Tetragonal BaMgGeSe4 from first principles

This crystal was built from BaZnTiSe4 (P4/nbm; itself a constructed crystal) by replacing Zn by Mg, then replacing Ti by Ge.

r2SCAN: meta-GGA DFT, gave the structure
HSE06: hybrid DFT, at the r2SCAN geometry
PBEsol: plane-wave DFT, relaxed for itself
PET-OMAD-S+D3(BJ): machine-learned potential, relaxed for itself

Computing times, on virtual CPUs of a shared Intel Xeon server
Method | k-points | One run
r2SCAN | 3×3×4 | 1.8 min on 1 CPU
PBEsol | 3×3×4 | 64 s on 1 CPU
r2SCAN+SOC | 3×3×4 | 57 s on 4 CPUs
HSE06 | 2×2×2 | 74 s on 2 CPUs
RS-DDH | 2×2×2 | 69 s on 2 CPUs
PET-OMAD-S+D3(BJ) | n/a | under 1 s on 1 CPU
One run is the wall time to compute the 14-atom cell from scratch, at fixed geometry with those k-points, plus any analysis of its bands, orbitals and charges, which differs between methods. One run of RS-DDH leaves out the run for its permittivity.

Band gap (eV): r2SCAN gives 2.10, HSE06 gives 2.68, PBEsol gives 1.57
Formation energy (eV/atom): r2SCAN gives −1.306, PBEsol gives −1.103, PET-OMAD-S+D3(BJ) gives −1.066
Volume per atom (Å³): r2SCAN gives 31.17, PBEsol gives 29.86, PET-OMAD-S+D3(BJ) gives 28.18
Mean static permittivity: r2SCAN gives 7.4, PBEsol gives 8.2
Bulk modulus (GPa): PBEsol gives 25, PET-OMAD-S+D3(BJ) gives 28
Harmonic-mean electron mass (m_e): r2SCAN gives 0.463, PBEsol gives 0.439
Harmonic-mean hole mass (m_e): r2SCAN gives 0.78, PBEsol gives 0.66
Long-wavelength refractive index: r2SCAN gives 2.14, PBEsol gives 2.31
Shear modulus (GPa): PBEsol gives 11, PET-OMAD-S+D3(BJ) gives 9

In r2SCAN the gap is indirect; the valence edge is mainly Se p; the conduction edge is mainly Se p and Ge s.

At 0 K, r2SCAN finds no imaginary vibration at the zone centre.

The crystal is tetragonal, P4/nbm (No. 125, origin choice 1), with a = 8.138 Å, c = 6.589 Å. Its sites are Ge 2c (0, 1/2, 0); Mg 2d (0, 1/2, 1/2); Se 8m (0.161, 0.339, 0.228); Ba 2a (0, 0, 0). Ba has 8 Se at 3.41 Å; Mg has 4 Se at 2.57 Å; Ge has 4 Se at 2.38 Å.